Relaxed structures: Cmce P(010) on R-3m NiCl2(0001)

4 cells of P(010) on 6 of NiCl2(0001), with [100] along [2-1-10]; the film is strained by +4.8% and −0.2% in the plane and −1.2% along its normal. The learned potential PET-MAD placed the film on the substrate, for up to three pairs of terminations. DFT then relaxed up to 6 Å on each side of the interface, with the rest of the substrate held and the rest of the film rigid, and the same atoms of each slab alone.

The interface (Cl48Ni24P80), relaxed in r2SCAN+rVV10:
152
Lattice="3.4459 0 0 0 17.9056 0 0 0 60.48" pbc="T T F"
Cl 0 1.99 7.112
Cl 1.723 4.974 7.112
Cl 0 7.958 7.112
Cl 1.723 10.942 7.112
Cl 0 13.927 7.112
Cl 1.723 16.911 7.112
Ni 0 0 8.431
Ni 1.723 2.984 8.431
Ni 0 5.968 8.431
Ni 1.723 8.953 8.431
Ni 0 11.937 8.431
Ni 1.723 14.921 8.431
Cl 1.723 0.995 9.749
Cl 0 3.979 9.749
Cl 1.723 6.963 9.749
Cl 0 9.948 9.749
Cl 1.723 12.932 9.749
Cl 0 15.916 9.749
Cl 0 0 12.81
Cl 1.723 2.984 12.81
Cl 0 5.968 12.81
Cl 1.723 8.953 12.81
Cl 0 11.937 12.81
Cl 1.723 14.921 12.81
Ni 1.723 0.995 14.129
Ni 0 3.979 14.129
Ni 1.723 6.963 14.129
Ni 0 9.948 14.129
Ni 1.723 12.932 14.129
Ni 0 15.916 14.129
Cl 0 1.99 15.448
Cl 1.723 4.974 15.448
Cl 0 7.958 15.448
Cl 1.723 10.942 15.448
Cl 0 13.927 15.448
Cl 1.723 16.911 15.448
Cl 1.723 0.995 18.508
Cl 0 3.979 18.508
Cl 1.723 6.963 18.508
Cl 0 9.948 18.508
Cl 1.723 12.932 18.508
Cl 0 15.916 18.508
Ni 0 1.99 19.827
Ni 1.723 4.974 19.827
Ni 0 7.958 19.827
Ni 1.723 10.942 19.827
Ni 0 13.927 19.827
Ni 1.723 16.911 19.827
Cl 0 0 21.146
Cl 1.723 2.984 21.146
Cl 0 5.968 21.146
Cl 1.723 8.953 21.146
Cl 0 11.937 21.146
Cl 1.723 14.921 21.146
Cl 0.005 2.001 24.219
Cl 1.728 4.981 24.226
Cl 0 7.96 24.228
Cl 1.727 10.936 24.224
Cl 3.444 13.914 24.21
Cl 1.719 16.906 24.211
Ni 3.442 0.002 25.522
Ni 1.727 2.995 25.546
Ni 0.005 5.972 25.547
Ni 1.723 8.951 25.543
Ni 0.004 11.932 25.543
Ni 1.721 14.909 25.526
Cl 1.719 0.994 26.85
Cl 3.444 15.911 26.842
Cl 0.004 3.994 26.875
Cl 1.728 6.968 26.87
Cl 0 9.94 26.864
Cl 1.727 12.923 26.866
P 1.728 5.412 30.211
P 0.005 6.871 30.2
P 1.729 9.913 30.204
P 0.006 11.373 30.228
P 1.727 0.887 30.346
P 0.004 2.342 30.293
P 1.729 14.432 30.3
P 0.006 15.887 30.358
P 1.73 4.668 32.33
P 0.007 7.668 32.297
P 1.73 9.124 32.305
P 0.007 12.127 32.341
P 0.007 3.211 32.359
P 1.73 13.587 32.379
P 1.73 0.177 32.472
P 0.008 16.619 32.476
P 0.006 0.931 35.56
P 1.728 2.378 35.568
P 0.006 5.407 35.56
P 1.728 6.855 35.568
P 0.006 9.884 35.56
P 1.728 11.331 35.568
P 0.006 14.36 35.56
P 1.728 15.808 35.568
P 0.006 0.139 37.658
P 1.728 3.171 37.667
P 0.006 4.616 37.658
P 1.728 7.647 37.667
P 0.006 9.092 37.658
P 1.728 12.124 37.667
P 0.006 13.569 37.658
P 1.728 16.6 37.667
P 1.729 0.931 40.824
P 0.005 2.378 40.831
P 1.729 5.407 40.824
P 0.005 6.855 40.831
P 1.729 9.884 40.824
P 0.005 11.331 40.831
P 1.729 14.36 40.824
P 0.005 15.808 40.831
P 1.729 0.139 42.921
P 0.005 3.171 42.93
P 1.729 4.616 42.921
P 0.005 7.647 42.93
P 1.729 9.092 42.921
P 0.005 12.124 42.93
P 1.729 13.569 42.921
P 0.005 16.6 42.93
P 0.006 0.931 46.087
P 1.728 2.378 46.094
P 0.006 5.407 46.087
P 1.728 6.855 46.094
P 0.006 9.884 46.087
P 1.728 11.331 46.094
P 0.006 14.36 46.087
P 1.728 15.808 46.094
P 0.006 0.139 48.184
P 1.728 3.171 48.193
P 0.006 4.616 48.184
P 1.728 7.647 48.193
P 0.006 9.092 48.184
P 1.728 12.124 48.193
P 0.006 13.569 48.184
P 1.728 16.6 48.193
P 1.721 0.954 51.336
P 3.443 2.396 51.342
P 1.721 5.431 51.336
P 3.443 6.872 51.342
P 1.721 9.907 51.336
P 3.443 11.348 51.342
P 1.721 14.383 51.336
P 3.443 15.825 51.342
P 1.719 0.155 53.415
P 3.443 3.195 53.421
P 1.719 4.632 53.415
P 3.442 7.671 53.421
P 1.719 9.108 53.415
P 3.442 12.148 53.421
P 1.719 13.585 53.415
P 3.442 16.624 53.421

The strained slab of Cmce P(010) alone (P80), relaxed in r2SCAN+rVV10:
80
Lattice="3.4459 0 0 0 17.9056 0 0 0 38.4" pbc="T T F"
P 1.728 0.934 7.614
P 0.006 2.388 7.614
P 1.727 5.411 7.614
P 0.005 6.865 7.616
P 1.727 9.887 7.617
P 0.004 11.341 7.618
P 1.728 14.364 7.615
P 0.005 15.818 7.617
P 1.728 0.153 9.718
P 0.004 3.169 9.718
P 1.728 4.629 9.717
P 0.005 7.644 9.721
P 1.728 9.104 9.72
P 0.005 12.123 9.722
P 1.728 13.583 9.719
P 0.005 16.599 9.72
P 0.012 0.914 12.885
P 1.735 2.362 12.893
P 0.012 5.391 12.885
P 1.735 6.838 12.893
P 0.012 9.867 12.885
P 1.735 11.315 12.893
P 0.012 14.344 12.885
P 1.735 15.791 12.893
P 0.013 0.123 14.983
P 1.735 3.154 14.991
P 0.013 4.599 14.983
P 1.735 7.631 14.991
P 0.013 9.075 14.983
P 1.735 12.107 14.991
P 0.013 13.552 14.983
P 1.735 16.583 14.991
P 1.735 0.914 18.148
P 1.735 5.391 18.148
P 1.735 9.867 18.148
P 1.735 14.344 18.148
P 0.012 2.362 18.156
P 0.012 6.838 18.156
P 0.012 11.315 18.156
P 0.012 15.791 18.156
P 1.736 0.123 20.246
P 1.736 4.599 20.246
P 1.736 9.075 20.246
P 1.736 13.552 20.246
P 0.012 3.154 20.254
P 0.012 7.631 20.254
P 0.012 12.107 20.254
P 0.012 16.583 20.254
P 0.012 0.914 23.411
P 1.735 2.362 23.419
P 0.012 5.391 23.411
P 1.735 6.838 23.419
P 0.012 9.867 23.411
P 1.735 11.315 23.419
P 0.012 14.344 23.411
P 1.735 15.791 23.419
P 0.013 0.123 25.509
P 1.735 3.154 25.517
P 0.013 4.599 25.509
P 1.735 7.631 25.517
P 0.013 9.075 25.509
P 1.735 12.107 25.517
P 0.013 13.552 25.509
P 1.735 16.583 25.517
P 1.727 0.938 28.66
P 0.003 2.379 28.666
P 1.727 5.414 28.66
P 0.003 6.855 28.666
P 1.727 9.89 28.66
P 0.003 11.332 28.666
P 1.727 14.367 28.66
P 0.003 15.808 28.666
P 1.725 0.139 30.739
P 0.003 3.178 30.746
P 1.725 4.615 30.739
P 0.003 7.655 30.746
P 1.725 9.092 30.739
P 0.003 12.131 30.746
P 1.725 13.568 30.739
P 0.003 16.608 30.746
